Relaxed structures: AlAs0.4375Sb0.5625/InP on In0.5Al0.5As(001)

Each layer is strained to the substrate's lattice, and an alloy is one quasirandom cell.

Bulk AlAs0.4375Sb0.5625, strained in its (001) plane (16 Al, 7 As and 9 Sb atoms), relaxed in r2SCAN+rVV10:
32
Lattice="8.3099 0 0 0 8.3099 0 0 0 12.0076" pbc="T T T"
Al 0.029 4.153 0.549
Al 0.105 0.011 0.64
Al 4.038 0.117 0.745
Al 4.139 4.027 0.655
Sb 6.261 0.039 2.194
As 2.035 0.051 2.183
Sb 2.046 4.126 2.204
Sb 6.274 4.112 2.193
Al 2.071 6.35 3.605
Al 1.971 1.981 3.726
Al 6.23 6.233 3.75
Al 6.363 2.072 3.868
As 0.069 2.059 5.286
Sb 4.112 2.063 5.277
Sb 0.053 6.244 5.282
Sb 4.093 6.248 5.282
Al 0.106 0.11 6.782
Al 0.12 4.038 6.762
Al 4.037 0.005 6.9
Al 4.023 4.151 6.877
As 2.031 0.032 8.324
Sb 6.264 0.034 8.299
As 2.031 4.12 8.324
Sb 6.263 4.119 8.305
Al 1.974 6.233 9.657
Al 2.061 2.074 9.757
Al 6.362 6.247 9.846
Al 6.232 2.058 9.947
As 4.094 2.048 11.215
As 0.049 2.059 11.226
Sb 4.113 6.249 11.231
As 0.072 6.256 11.233

A superlattice of the two layers (24 Al, 9 As, 24 In, 24 P and 15 Sb atoms), relaxed in r2SCAN:
96
Lattice="8.3099 0 0 0 8.3099 0 0 0 35.6921" pbc="T T T"
Al 8.305 4.16 0.644
Al 0.074 0.003 0.733
Al 4.16 4.13 0.678
Al 4.075 0.024 0.765
As 2.059 0.031 2.195
Sb 2.062 4.14 2.223
Sb 6.246 0.021 2.274
Sb 6.249 4.129 2.27
Al 2.07 6.351 3.635
Al 1.999 1.976 3.723
Al 6.229 6.231 3.827
Al 6.346 2.072 3.908
As 0.084 2.057 5.28
Sb 4.107 2.062 5.312
Sb 0.065 6.242 5.319
Sb 4.08 6.248 5.324
Al 0.11 0.118 6.792
Al 0.125 4.028 6.771
Al 4.033 0.006 6.926
Al 4.016 4.148 6.901
As 2.026 0.035 8.333
Sb 6.268 0.038 8.308
As 2.026 4.116 8.333
Sb 6.266 4.119 8.308
Al 1.975 6.233 9.651
Al 2.058 2.074 9.753
Al 6.366 6.247 9.846
Al 6.233 2.063 9.949
As 0.055 2.062 11.215
As 4.086 2.05 11.201
Sb 4.108 6.247 11.222
As 0.08 6.256 11.222
Al 0.043 4.154 12.538
Al 0.113 0.012 12.623
Al 4.119 4.023 12.646
Al 4.024 0.121 12.73
Sb 6.26 0.045 14.141
Sb 6.273 4.103 14.143
As 2.03 0.061 14.181
Sb 2.041 4.123 14.219
Al 2.077 6.362 15.602
Al 6.217 6.232 15.667
Al 1.951 1.976 15.751
Al 6.379 2.069 15.815
Sb 4.149 2.054 17.204
Sb 0.012 6.252 17.2
Sb 4.128 6.258 17.22
As 0.028 2.048 17.269
In 0.025 4.092 18.914
In 4.164 0.012 19.036
In 8.305 0.052 18.961
In 4.131 4.144 18.988
P 6.252 4.14 20.405
P 2.06 0.013 20.457
P 6.254 0.014 20.467
P 2.058 4.139 20.45
In 2.074 2.077 21.939
In 6.236 2.094 21.926
In 2.059 6.231 21.908
In 6.254 6.216 21.896
P 4.159 2.081 23.393
P 8.307 2.081 23.403
P 4.159 6.228 23.357
P 8.309 6.228 23.395
In 4.158 8.3 24.846
In 0.001 4.156 24.867
In 4.156 4.164 24.851
In 8.309 8.308 24.861
P 2.082 4.157 26.326
P 6.229 4.157 26.326
P 2.082 8.308 26.326
P 6.229 8.307 26.326
In 2.079 2.08 27.796
In 6.232 2.078 27.792
In 2.079 6.23 27.798
In 6.232 6.231 27.795
P 4.158 2.084 29.264
P 8.308 2.083 29.268
P 4.158 6.227 29.265
P 8.308 6.227 29.263
In 4.154 0.001 30.72
In 4.167 4.156 30.743
In 8.299 4.159 30.748
In 0.002 8.305 30.726
P 2.081 4.161 32.199
P 6.229 4.161 32.24
P 2.081 8.305 32.189
P 6.229 8.306 32.186
In 2.075 2.075 33.648
In 6.233 2.051 33.674
In 2.093 6.236 33.669
In 6.22 6.263 33.695
P 0.011 2.059 35.149
P 4.142 2.055 35.151
P 0.013 6.258 35.152
P 4.144 6.253 35.2
